Relaxed structures from a DFT study of an O vacancy near the interface of amorphous HfO2 on amorphous InGaZnO4

They can include metastable forms and reference structures, such as a clean host or a free molecule. Learned potentials proposed many of the starting structures, and made any amorphous part.

A periodic cell (Ga20Hf40In20O159Zn20, charge +2), relaxed in r2SCAN:
259
Lattice="11 0 0 0 11 0 0 0 26.3517" pbc="T T T"
O 7.878 1.037 0.036
O 5.988 8.425 0.04
In 1.659 9.359 0.215
O 4.274 5.769 0.444
O 5.172 0.098 0.458
O 3.368 8.315 0.7
Ga 0.869 4.333 0.751
O 10.324 5.582 0.829
In 9.492 2.173 0.932
Zn 5.239 2.039 1.023
O 0.164 7.99 1.09
Zn 6.98 7.547 1.538
O 7.586 9.767 1.51
O 7.166 5.448 1.677
In 4.816 9.59 1.834
O 0.729 10.325 1.847
In 9.672 9.6 1.869
In 1.882 1.06 1.969
O 0.764 2.865 2.032
O 1.806 5.397 1.995
Zn 7.257 0.587 2.087
O 3.67 2.163 2.225
Ga 8.974 5.524 2.242
In 3.603 6.626 2.287
O 8.783 7.478 2.288
O 6.651 2.428 2.351
Ga 0.619 6.809 2.45
O 9.251 0.824 2.631
O 9.216 3.666 2.66
Zn 6.172 4.221 2.849
O 5.361 7.764 2.758
Zn 2.938 3.777 2.925
O 3.19 10.459 2.863
O 1.943 7.847 3.142
O 5.84 10.872 3.407
O 4.502 4.888 3.453
O 10.44 5.949 3.617
Ga 1.585 9.632 3.597
Zn 4.227 0.944 3.752
In 0.097 3.88 3.824
Zn 8.12 2.481 3.884
O 10.336 9.311 3.928
O 1.213 0.628 4.116
O 7.676 5.993 4.525
In 9.127 7.619 4.519
In 10.182 0.395 4.616
O 1.995 4.035 4.609
In 5.808 7.2 4.737
O 3.683 6.842 4.912
Ga 6.83 10.395 4.858
O 7.299 8.67 4.98
O 6.748 3.277 5.06
O 8.159 0.703 5.23
O 10.191 2.648 5.21
O 3.728 1.735 5.424
O 2.058 9.441 5.453
In 3.663 4.828 5.565
Ga 7.263 4.823 5.893
In 2.018 0.62 6.119
Zn 5.412 2.173 6.106
Ga 3.005 8.014 6.118
O 5.64 5.631 6.31
O 5.976 0.091 6.353
O 9.923 7.522 6.476
O 10.955 10.751 6.512
O 4.76 8.467 6.719
Zn 0.398 8.803 6.774
Ga 10.633 3.055 6.96
Ga 7.736 0.985 7.097
O 0.082 4.769 7.428
O 8.336 4.891 7.399
O 1.837 7.424 7.396
Ga 4.88 10.134 7.49
O 0.996 1.923 7.637
O 3.304 4.498 7.593
Ga 9.765 6.096 7.579
O 6.46 2.247 7.734
Zn 5.553 6.965 7.739
O 3.148 10.721 7.734
O 9.192 2.166 7.78
Zn 1.754 5.605 8.084
O 8.459 10.602 8.083
In 10.402 0.394 8.463
O 7.209 7.251 8.69
O 0.608 9.535 8.841
In 7.806 3.461 8.939
O 5.748 10.389 9.073
Zn 2.026 2.257 9.191
In 7.581 9.172 9.248
Ga 4.202 4.516 9.287
O 4.54 6.419 9.287
O 10.28 6.658 9.326
Ga 2.39 9.977 9.275
Zn 5.511 1.379 9.454
O 3.938 2.657 9.57
O 3.657 8.878 10.021
O 6.112 4.447 10.077
O 2.425 5.372 10.133
Ga 10.916 8.315 10.056
O 2.166 0.442 10.32
O 7.188 1.944 10.297
O 10.1 0.92 10.444
O 9.069 3.935 10.579
In 6.357 6.576 10.56
Ga 3.182 7.114 10.565
O 9.298 9.019 10.603
Ga 9.673 5.66 10.767
O 1.353 2.733 10.986
O 1.405 7.883 11.073
O 6.535 8.757 11.101
Ga 4.958 9.822 11.087
O 5.087 0.651 11.34
In 8.302 0.612 11.362
Zn 0.654 0.572 11.581
In 3.405 1.81 11.584
O 8.216 6.38 11.617
Zn 6.749 3.302 11.728
Ga 1.741 4.39 11.656
O 0.023 5.183 11.926
O 4.586 6.703 11.917
O 3.527 3.884 12.174
In 9.89 3.192 12.425
In 8.592 8.402 12.526
O 0.311 9.937 12.615
O 4.28 9.377 12.777
O 7.919 2.13 12.915
Ga 4.514 5.178 12.914
Ga 1.073 8.295 12.944
O 8.143 10.475 13.056
O 10.775 1.532 13.239
O 6.22 4.457 13.257
O 2.667 1.013 13.359
O 2.047 6.657 13.428
O 10.414 7.454 13.372
Zn 5.547 8.215 13.506
O 1.205 3.885 13.613
Zn 7.812 5.736 13.674
O 7.241 7.554 13.812
Zn 10.2 10.694 13.938
O 9.414 4.551 14.017
Hf 0.256 5.7 14.114
Zn 3.326 10.311 14.094
Hf 1.427 2.097 14.476
Hf 7.416 0.967 14.63
O 1.928 8.824 14.705
O 4.286 5.455 14.765
O 5.638 2.256 15.169
Hf 3.051 7.106 15.237
O 4.779 8.179 15.372
O 8.923 10.865 15.439
Hf 5.684 4.21 15.474
O 0.622 0.301 15.568
O 7.364 5.228 15.729
O 6.029 10.817 15.671
O 8.413 2.352 15.752
O 1.676 5.645 15.803
O 2.87 2.587 15.899
O 0.074 2.802 15.945
O 10.23 5.983 15.931
O 3.293 10.723 16.017
Hf 9.295 4.218 16.213
Hf 4.499 1.192 16.551
Hf 9.967 1.156 16.599
O 7.627 7.881 16.636
Hf 1.413 9.717 16.599
Hf 5.971 9.073 16.801
O 10.884 8.293 17.012
O 2.49 7.796 17.13
Hf 0.651 6.419 17.404
Hf 1.744 3.304 17.521
O 5.538 4.423 17.5
O 10.866 4.261 17.744
Hf 6.98 6.212 17.652
Hf 9.065 8.784 17.932
O 10.229 10.591 17.87
O 8.374 4.675 17.978
O 5.316 7.398 17.964
O 5.942 1.417 18.056
O 7.46 9.996 18.182
O 3.506 2.195 18.283
O 9.292 1.963 18.354
O 4.853 9.947 18.384
O 2.149 10.201 18.35
O 2.112 5.138 18.539
O 1.032 1.813 18.578
O 8.122 7.22 18.996
Hf 3.523 8.415 18.992
Hf 5.368 3.088 19.166
O 10.623 6.214 19.216
Hf 9.686 3.784 19.381
Hf 2.573 0.789 19.624
Hf 6.212 10.957 19.613
Hf 9.788 0.46 19.701
O 1.649 7.787 19.662
O 9.926 8.956 19.857
O 7.11 3.186 20.086
Hf 1.321 5.763 20.336
O 4.8 1.352 20.4
O 8.041 0.062 20.617
O 0.623 0.174 20.615
O 0.444 4 20.631
O 4.168 7.445 20.629
O 3.069 9.91 20.574
O 4.401 4.069 20.675
Hf 9.268 6.97 20.661
O 9.786 2.161 20.819
O 8.863 5.003 20.763
Hf 0.814 9.118 21.004
O 2.39 2.059 21.274
O 5.952 9.804 21.359
O 0.071 7.113 21.691
Hf 0.495 2.255 21.869
Hf 7.547 3.893 21.939
Hf 4.403 5.787 21.855
O 7.989 7.825 21.924
O 6.371 5.522 22.031
O 2.318 5.882 22.061
Hf 4.191 2.337 22.316
Hf 4.127 9.28 22.302
Hf 7.904 9.814 22.341
O 10.047 9.662 22.436
O 2.048 8.696 22.559
O 4.099 0.256 22.813
O 6.185 2.598 22.874
O 4.041 4.264 23.246
O 4.954 7.472 23.174
O 8.755 2.804 23.285
O 8.473 5.34 23.275
O 0.663 0.814 23.427
O 0.469 3.392 23.521
Hf 1.363 7.017 23.496
Hf 7.089 6.829 23.602
O 8.487 0.139 23.928
O 7.17 8.877 24.024
O 3.253 2.083 24.252
Hf 10.364 10.453 24.332
Hf 9.743 4.241 24.381
O 6.102 0.354 24.543
O 10.841 6.069 24.497
O 3.83 9.331 24.538
Hf 7.305 2.007 24.59
O 2.806 6.4 24.694
O 5.747 5.798 24.847
O 0.539 8.644 24.841
Hf 4.118 0.277 24.909
Hf 1.237 2.014 25.033
Hf 4.018 4.34 25.252
Hf 4.431 7.448 25.392
O 8.199 6.681 25.463
O 5.523 3.027 25.719
O 8.245 3.594 25.681
Hf 7.236 10.041 25.771
O 10.778 0.768 25.867
Hf 10.019 7.298 25.888
O 9.264 9.322 25.864
O 10.77 3.273 25.968
O 2.264 3.673 26.036
O 2.37 0.44 26.144
Zn 6.994 5.021 26.16

A periodic cell (Ga20Hf40In20O159Zn20, charge +2), relaxed in HSE06:
259
Lattice="11 0 0 0 11 0 0 0 26.3517" pbc="T T T"
O 7.877 1.039 0.033
O 5.989 8.437 0.043
In 1.647 9.363 0.224
O 4.269 5.786 0.435
O 5.166 0.098 0.466
O 3.36 8.331 0.684
Ga 0.874 4.329 0.755
O 10.335 5.589 0.82
In 9.476 2.165 0.926
Zn 5.235 2.037 1.028
O 0.142 8.003 1.095
Zn 6.982 7.544 1.54
O 7.625 9.763 1.49
O 7.174 5.441 1.675
In 4.806 9.585 1.822
In 9.679 9.586 1.884
O 0.728 10.325 1.853
In 1.883 1.054 1.978
O 1.81 5.413 1.977
Zn 7.258 0.573 2.083
O 0.817 2.882 2.055
O 3.664 2.15 2.234
Ga 8.985 5.517 2.226
In 3.6 6.628 2.27
O 8.779 7.464 2.304
O 6.645 2.421 2.362
Ga 0.615 6.806 2.438
O 9.249 0.839 2.636
O 9.234 3.662 2.642
O 5.349 7.765 2.746
Zn 2.929 3.773 2.923
Zn 6.172 4.222 2.852
O 3.191 10.451 2.852
O 1.94 7.847 3.12
O 4.493 4.896 3.443
O 5.852 10.848 3.403
O 10.446 5.936 3.604
Ga 1.602 9.627 3.59
Zn 4.235 0.927 3.745
In 0.1 3.879 3.826
Zn 8.13 2.476 3.872
O 10.304 9.305 3.929
O 1.21 0.605 4.119
O 7.668 5.984 4.534
In 9.114 7.603 4.517
In 10.185 0.38 4.616
O 1.996 4.053 4.609
In 5.809 7.187 4.715
O 3.694 6.863 4.905
Ga 6.834 10.38 4.86
O 7.286 8.651 4.97
O 6.761 3.268 5.067
O 8.169 0.675 5.237
O 10.207 2.64 5.202
O 3.737 1.681 5.433
O 2.056 9.431 5.441
In 3.646 4.866 5.551
Ga 7.252 4.818 5.9
In 2.019 0.596 6.116
Zn 5.423 2.155 6.104
Ga 3.013 8.023 6.118
O 5.633 5.637 6.292
O 5.987 0.073 6.354
O 9.917 7.485 6.462
O 10.956 10.732 6.508
O 4.752 8.468 6.73
Zn 0.391 8.776 6.759
Ga 10.639 3.027 6.956
Ga 7.74 0.965 7.099
O 0.072 4.743 7.429
O 8.32 4.879 7.41
O 1.831 7.403 7.362
Ga 4.88 10.131 7.492
O 0.998 1.898 7.625
O 3.317 4.511 7.572
Ga 9.761 6.069 7.576
O 6.474 2.226 7.737
Zn 5.547 6.962 7.734
O 3.142 10.696 7.728
O 9.197 2.15 7.781
Zn 1.751 5.59 8.069
O 8.457 10.584 8.088
In 10.398 0.363 8.448
O 7.188 7.266 8.698
O 0.609 9.51 8.837
In 7.809 3.438 8.943
O 5.747 10.381 9.07
Zn 2.032 2.23 9.183
Ga 4.199 4.517 9.276
O 4.536 6.411 9.287
O 10.263 6.627 9.327
In 7.575 9.171 9.259
Ga 2.385 9.968 9.274
Zn 5.514 1.375 9.465
O 3.938 2.668 9.564
Ga 10.913 8.285 10.041
O 3.644 8.873 10.035
O 6.12 4.452 10.064
O 2.424 5.369 10.13
O 2.165 0.437 10.307
O 7.189 1.939 10.309
O 10.102 0.877 10.419
O 9.037 3.92 10.621
In 6.349 6.577 10.552
Ga 3.185 7.104 10.568
O 9.3 8.983 10.592
Ga 9.652 5.645 10.777
O 1.369 2.725 10.979
O 1.397 7.869 11.066
O 6.528 8.757 11.095
Ga 4.953 9.819 11.086
O 5.053 0.648 11.325
In 8.331 0.652 11.378
Zn 0.653 0.574 11.57
In 3.394 1.819 11.576
Ga 1.735 4.383 11.644
O 8.199 6.378 11.615
Zn 6.78 3.337 11.72
O 0.014 5.17 11.924
O 4.584 6.689 11.908
O 3.512 3.883 12.186
In 9.885 3.219 12.475
In 8.595 8.409 12.507
O 0.329 9.944 12.623
O 4.298 9.386 12.782
O 7.926 2.145 12.927
Ga 4.508 5.174 12.915
Ga 1.066 8.295 12.93
O 8.164 10.488 13.038
O 10.772 1.546 13.232
O 6.215 4.468 13.268
O 2.66 1.031 13.352
O 2.041 6.668 13.429
O 10.411 7.457 13.356
Zn 5.568 8.244 13.526
O 1.185 3.889 13.62
Zn 7.801 5.761 13.688
O 7.266 7.588 13.809
Zn 10.205 10.704 13.936
O 9.411 4.574 14.032
Hf 0.261 5.715 14.115
Zn 3.314 10.325 14.075
Hf 1.421 2.101 14.48
Hf 7.418 0.98 14.639
O 1.933 8.828 14.702
O 4.284 5.459 14.763
O 5.641 2.268 15.189
Hf 3.055 7.117 15.231
O 4.788 8.176 15.379
O 8.919 10.886 15.436
Hf 5.685 4.223 15.479
O 0.611 0.303 15.58
O 7.364 5.237 15.742
O 6.03 10.828 15.678
O 8.419 2.364 15.758
O 1.677 5.674 15.799
O 2.861 2.588 15.904
O 10.239 5.994 15.933
O 0.074 2.802 15.951
O 3.293 10.733 16.008
Hf 9.301 4.231 16.218
Hf 4.502 1.194 16.557
Hf 9.962 1.165 16.606
Hf 1.44 9.717 16.589
O 7.63 7.886 16.653
Hf 5.974 9.076 16.814
O 10.891 8.311 17.031
O 2.499 7.81 17.126
Hf 0.658 6.429 17.406
Hf 1.746 3.307 17.525
O 5.544 4.434 17.506
O 10.88 4.278 17.731
Hf 6.985 6.218 17.663
Hf 9.066 8.791 17.945
O 10.178 10.61 17.891
O 8.389 4.691 17.981
O 5.326 7.411 17.971
O 5.936 1.419 18.066
O 7.439 9.985 18.193
O 3.506 2.197 18.28
O 2.148 10.21 18.349
O 9.312 1.997 18.359
O 4.846 9.954 18.385
O 2.112 5.148 18.533
O 1.038 1.825 18.591
O 8.131 7.223 19.003
Hf 3.522 8.422 18.999
Hf 5.358 3.092 19.174
O 10.627 6.194 19.227
Hf 9.715 3.816 19.384
Hf 2.57 0.792 19.628
Hf 6.208 10.958 19.614
Hf 9.786 0.494 19.711
O 1.646 7.787 19.653
O 9.934 8.941 19.864
O 7.088 3.189 20.099
Hf 1.334 5.774 20.337
O 4.789 1.355 20.4
O 8.044 0.063 20.614
O 0.617 0.18 20.615
O 0.463 4.009 20.636
O 4.159 7.442 20.631
O 3.064 9.909 20.573
O 4.396 4.075 20.679
Hf 9.276 6.972 20.663
O 9.792 2.189 20.825
O 8.864 5.005 20.767
Hf 0.809 9.12 21.001
O 2.39 2.055 21.284
O 5.956 9.807 21.358
O 0.084 7.117 21.688
Hf 0.5 2.266 21.877
Hf 7.548 3.894 21.941
Hf 4.405 5.787 21.867
O 8.001 7.825 21.931
O 6.374 5.525 22.035
O 2.322 5.885 22.065
Hf 4.192 2.333 22.321
Hf 4.128 9.28 22.301
Hf 7.904 9.812 22.34
O 10.047 9.665 22.438
O 2.047 8.698 22.554
O 4.106 0.254 22.817
O 6.185 2.601 22.882
O 4.042 4.258 23.246
O 4.958 7.475 23.168
O 8.746 2.809 23.297
O 8.472 5.334 23.277
O 0.655 0.824 23.429
O 0.456 3.39 23.535
Hf 1.369 7.023 23.493
Hf 7.093 6.827 23.598
O 8.48 0.134 23.926
O 7.164 8.877 24.017
O 3.247 2.071 24.253
Hf 10.361 10.455 24.33
Hf 9.737 4.243 24.392
O 10.844 6.073 24.491
O 3.84 9.331 24.523
O 6.099 0.361 24.558
Hf 7.296 2.013 24.593
O 2.818 6.405 24.684
O 5.746 5.812 24.846
O 0.551 8.648 24.849
Hf 4.116 0.273 24.91
Hf 1.234 2.011 25.037
Hf 4.009 4.359 25.25
Hf 4.434 7.461 25.386
O 8.208 6.678 25.456
O 5.511 3.047 25.731
O 8.242 3.59 25.684
O 9.267 9.314 25.833
Hf 7.247 10.04 25.761
O 10.776 0.765 25.864
Hf 10.023 7.304 25.878
O 10.764 3.264 25.989
O 2.257 3.679 26.024
O 2.364 0.431 26.146
Zn 6.988 5.017 26.157

A periodic cell (Ga20Hf40In20O159Zn20, charge +2), relaxed in HSE06:
259
Lattice="11 0 0 0 11 0 0 0 26.3517" pbc="T T T"
O 7.87 1.045 0.049
O 5.979 8.433 0.06
In 1.651 9.347 0.225
O 4.263 5.776 0.426
O 5.168 0.094 0.46
Ga 0.871 4.318 0.743
O 3.361 8.319 0.68
O 10.335 5.574 0.817
In 9.502 2.148 0.92
Zn 5.235 2.031 1.024
O 0.147 7.982 1.094
Zn 6.975 7.526 1.537
O 7.619 9.76 1.5
O 7.173 5.43 1.659
In 4.815 9.576 1.816
O 0.725 10.311 1.849
In 9.676 9.566 1.877
In 1.88 1.044 1.958
O 0.783 2.857 2.03
O 1.807 5.391 1.979
Zn 7.261 0.576 2.086
O 3.653 2.148 2.221
Ga 8.982 5.505 2.219
In 3.596 6.62 2.256
O 8.773 7.45 2.298
O 6.619 2.412 2.384
Ga 0.616 6.792 2.442
O 9.249 0.835 2.636
O 9.225 3.653 2.636
O 5.342 7.751 2.747
Zn 6.166 4.224 2.834
O 3.192 10.446 2.837
Zn 2.935 3.77 2.92
O 1.944 7.835 3.116
O 4.494 4.894 3.444
O 5.848 10.838 3.401
O 10.442 5.924 3.601
Ga 1.609 9.62 3.579
Zn 4.235 0.926 3.731
In 0.097 3.863 3.81
Zn 8.123 2.473 3.869
O 10.293 9.292 3.924
O 1.208 0.598 4.108
O 7.659 5.971 4.529
In 9.102 7.593 4.511
In 10.181 0.369 4.604
O 1.991 4.035 4.602
In 5.798 7.171 4.713
O 3.683 6.848 4.914
Ga 6.829 10.367 4.856
O 7.274 8.636 4.971
O 6.77 3.251 5.086
O 8.167 0.659 5.236
O 10.206 2.635 5.196
O 3.738 1.68 5.422
O 2.051 9.425 5.431
In 3.637 4.853 5.551
Ga 7.248 4.81 5.901
In 2.015 0.595 6.099
Zn 5.424 2.143 6.1
Ga 3.002 8.017 6.117
O 5.627 5.625 6.295
O 5.984 0.064 6.352
O 9.909 7.48 6.455
O 10.952 10.728 6.5
O 4.742 8.46 6.73
Zn 0.378 8.774 6.749
Ga 10.639 3.028 6.946
Ga 7.74 0.957 7.092
O 0.064 4.742 7.436
O 8.313 4.881 7.415
O 1.819 7.41 7.366
Ga 4.871 10.125 7.485
O 0.997 1.897 7.614
O 3.304 4.513 7.574
Ga 9.754 6.07 7.577
O 6.473 2.213 7.741
Zn 5.539 6.958 7.73
O 3.133 10.696 7.711
O 9.196 2.148 7.771
Zn 1.742 5.594 8.067
O 8.451 10.584 8.096
In 10.394 0.366 8.439
O 7.184 7.269 8.693
O 0.591 9.513 8.838
In 7.815 3.429 8.938
O 5.736 10.37 9.068
Zn 2.043 2.228 9.163
Ga 4.197 4.513 9.273
O 4.539 6.402 9.293
O 10.247 6.642 9.328
In 7.567 9.171 9.268
Ga 2.37 9.964 9.252
Zn 5.53 1.376 9.453
O 3.945 2.665 9.546
O 3.633 8.861 9.989
O 6.124 4.443 10.062
O 2.417 5.377 10.132
Ga 10.9 8.296 10.053
O 2.181 0.435 10.29
O 7.205 1.931 10.312
O 10.107 0.888 10.411
In 6.356 6.563 10.536
O 9.026 3.929 10.62
Ga 3.174 7.109 10.558
O 9.285 8.997 10.611
Ga 9.642 5.654 10.774
O 1.384 2.722 10.964
Ga 4.926 9.832 11.043
O 1.39 7.872 11.069
O 6.499 8.751 11.102
O 5.07 0.652 11.307
In 8.345 0.643 11.382
Zn 0.667 0.602 11.546
In 3.412 1.815 11.557
Ga 1.733 4.38 11.64
O 8.194 6.391 11.619
Zn 6.793 3.33 11.719
O 0.003 5.174 11.917
O 4.586 6.687 11.918
O 3.53 3.882 12.154
In 9.88 3.224 12.472
In 8.589 8.422 12.535
O 0.359 9.968 12.604
O 4.223 9.382 12.716
O 7.958 2.148 12.927
Ga 4.514 5.157 12.914
Ga 1.067 8.317 12.935
O 8.204 10.501 13.063
O 10.819 1.575 13.221
O 6.226 4.47 13.264
Zn 5.512 8.172 13.339
O 2.721 1.042 13.356
O 2.019 6.685 13.44
O 10.406 7.476 13.355
O 1.222 3.929 13.588
Zn 7.793 5.777 13.673
O 7.222 7.601 13.804
Zn 10.278 10.732 13.939
O 9.405 4.587 14.028
Hf 0.24 5.719 14.105
Zn 3.311 10.307 14.079
Hf 1.48 2.136 14.448
Hf 7.508 0.987 14.663
O 1.901 8.842 14.731
O 4.267 5.444 14.758
O 5.714 2.282 15.194
Hf 3.005 7.091 15.229
O 4.735 8.156 15.236
O 0.745 0.354 15.548
Hf 5.694 4.239 15.482
O 9.041 10.911 15.456
O 7.357 5.305 15.737
O 6.139 10.834 15.69
O 8.503 2.379 15.756
O 1.661 5.631 15.809
O 2.928 2.607 15.879
O 0.15 2.853 15.923
O 10.231 6.013 15.928
O 3.453 10.667 16.023
Hf 9.302 4.249 16.228
Hf 4.534 1.236 16.544
Hf 10.099 1.192 16.622
Hf 5.802 9.049 16.633
Hf 1.405 9.734 16.635
O 7.561 8.089 16.691
O 10.896 8.3 17.017
O 2.485 7.811 17.123
Hf 0.645 6.429 17.412
Hf 1.77 3.348 17.485
O 5.563 4.418 17.498
Hf 6.983 6.273 17.634
O 10.853 4.264 17.746
O 5.262 7.325 17.835
O 10.462 10.597 17.835
Hf 9.105 8.873 17.926
O 8.366 4.706 17.972
O 5.914 1.394 18.07
O 9.315 1.954 18.333
O 3.521 2.236 18.278
O 2.308 10.217 18.313
O 5.072 9.82 18.432
O 1.073 1.823 18.479
O 2.094 5.166 18.538
O 7.92 10.37 18.49
O 8.135 7.287 18.957
Hf 3.535 8.421 19
Hf 5.377 3.089 19.168
O 10.618 6.234 19.209
Hf 9.666 3.775 19.385
Hf 2.541 0.816 19.598
Hf 9.636 0.41 19.661
O 1.649 7.809 19.66
Hf 6.257 10.978 19.689
O 9.939 8.978 19.868
O 7.133 3.179 20.072
Hf 1.294 5.771 20.339
O 4.821 1.364 20.412
O 0.579 0.181 20.545
O 0.425 3.993 20.618
Hf 9.261 6.987 20.638
O 4.173 7.426 20.605
O 3.071 9.925 20.568
O 4.418 4.057 20.681
O 9.773 2.138 20.775
O 8.851 5.02 20.753
O 7.993 0.18 20.853
Hf 0.803 9.143 21
O 2.376 2.049 21.266
O 5.952 9.771 21.373
O 0.066 7.113 21.673
Hf 0.465 2.213 21.838
Hf 7.541 3.885 21.934
Hf 4.4 5.784 21.859
O 8.003 7.817 21.936
O 6.368 5.519 22.024
O 2.314 5.887 22.047
Hf 4.186 2.336 22.31
Hf 4.124 9.285 22.297
Hf 7.903 9.807 22.393
O 2.04 8.7 22.55
O 10.046 9.646 22.465
O 4.106 0.257 22.814
O 6.176 2.61 22.886
O 4.028 4.26 23.238
O 4.947 7.464 23.157
O 8.745 2.786 23.273
O 8.459 5.31 23.272
O 0.655 0.797 23.414
O 0.447 3.356 23.501
Hf 1.363 7.022 23.483
Hf 7.091 6.813 23.589
O 8.487 0.109 23.985
O 7.146 8.853 24.05
O 3.249 2.071 24.25
Hf 10.375 10.436 24.346
Hf 9.743 4.223 24.366
O 10.842 6.059 24.478
O 3.846 9.329 24.517
O 6.104 0.352 24.551
Hf 7.302 2.002 24.587
O 2.811 6.411 24.677
O 5.742 5.805 24.84
Hf 4.119 0.271 24.906
O 0.552 8.632 24.854
Hf 1.236 2.01 25.01
Hf 4.01 4.35 25.243
O 8.209 6.665 25.448
Hf 4.435 7.456 25.375
O 5.512 3.043 25.73
O 8.247 3.58 25.661
Hf 7.25 10.037 25.776
O 10.784 0.767 25.864
Hf 10.023 7.282 25.877
O 9.275 9.298 25.86
O 10.767 3.262 25.963
O 2.255 3.673 26.014
O 2.364 0.418 26.135
Zn 6.996 5.004 26.14
